Relaxed structures: Al0.0625Ga0.9375As/AlP on GaAs(001)

Each layer is strained to the substrate's lattice, and an alloy is one quasirandom cell.

A superlattice of the two layers (Al26As24Ga22P24), relaxed in r2SCAN:
96
Lattice="7.9917 0 0 0 7.9917 0 0 0 32.7523" pbc="T T T"
Al 0 0 0.703
Ga 3.996 0 0.71
Ga 0 3.996 0.708
Ga 3.996 3.996 0.707
As 1.995 0 2.119
As 5.997 0 2.119
As 1.999 3.996 2.122
As 5.993 3.996 2.122
Ga 2 1.997 3.532
Ga 5.992 1.997 3.532
Ga 2 5.995 3.532
Ga 5.992 5.995 3.532
As 0 1.998 4.945
As 3.996 1.999 4.946
As 0 5.994 4.945
As 3.996 5.993 4.946
Ga 0 0 6.358
Ga 3.996 0 6.358
Ga 0 3.996 6.358
Ga 3.996 3.996 6.358
As 1.998 0 7.772
As 5.994 0 7.772
As 1.999 3.996 7.771
As 5.993 3.996 7.771
Ga 1.998 1.999 9.184
Ga 5.994 1.999 9.184
Ga 1.998 5.992 9.184
Ga 5.994 5.992 9.184
As 0 1.996 10.599
As 3.996 1.998 10.599
As 0 5.996 10.599
As 3.996 5.994 10.599
Al 0 0 12.013
Ga 3.996 0 12.016
Ga 0 3.996 12.01
Ga 3.996 3.996 12.013
As 1.996 0 13.425
As 5.996 0 13.425
As 1.998 3.996 13.426
As 5.994 3.996 13.426
Ga 2 1.998 14.841
Ga 5.992 1.998 14.841
Ga 2 5.994 14.841
Ga 5.992 5.994 14.841
As 0 1.998 16.257
As 3.996 1.999 16.259
As 0 5.994 16.257
As 3.996 5.993 16.259
Al 0 0 17.668
Al 3.996 0 17.668
Al 0 3.996 17.668
Al 3.996 3.996 17.669
P 1.998 0 18.985
P 5.994 0 18.985
P 1.998 3.996 18.986
P 5.994 3.996 18.986
Al 1.998 1.998 20.303
Al 5.994 1.998 20.303
Al 1.998 5.994 20.303
Al 5.994 5.994 20.303
P 0 1.998 21.619
P 3.996 1.998 21.619
P 0 5.994 21.619
P 3.996 5.994 21.619
Al 0 0 22.935
Al 3.996 0 22.935
Al 0 3.996 22.935
Al 3.996 3.996 22.935
P 1.998 0 24.25
P 5.994 0 24.25
P 1.998 3.996 24.251
P 5.994 3.996 24.251
Al 1.998 1.998 25.566
Al 5.994 1.998 25.566
Al 1.998 5.994 25.566
Al 5.994 5.994 25.566
P 0 1.998 26.883
P 3.996 1.998 26.882
P 0 5.994 26.883
P 3.996 5.994 26.882
Al 0 0 28.199
Al 3.996 0 28.198
Al 0 3.996 28.199
Al 3.996 3.996 28.197
P 1.998 0 29.515
P 5.994 0 29.515
P 1.999 3.996 29.513
P 5.993 3.996 29.513
Al 1.998 1.999 30.827
Al 5.994 1.999 30.827
Al 1.998 5.992 30.827
Al 5.994 5.992 30.827
P 0 1.999 32.14
P 3.996 1.998 32.138
P 0 5.993 32.14
P 3.996 5.994 32.138
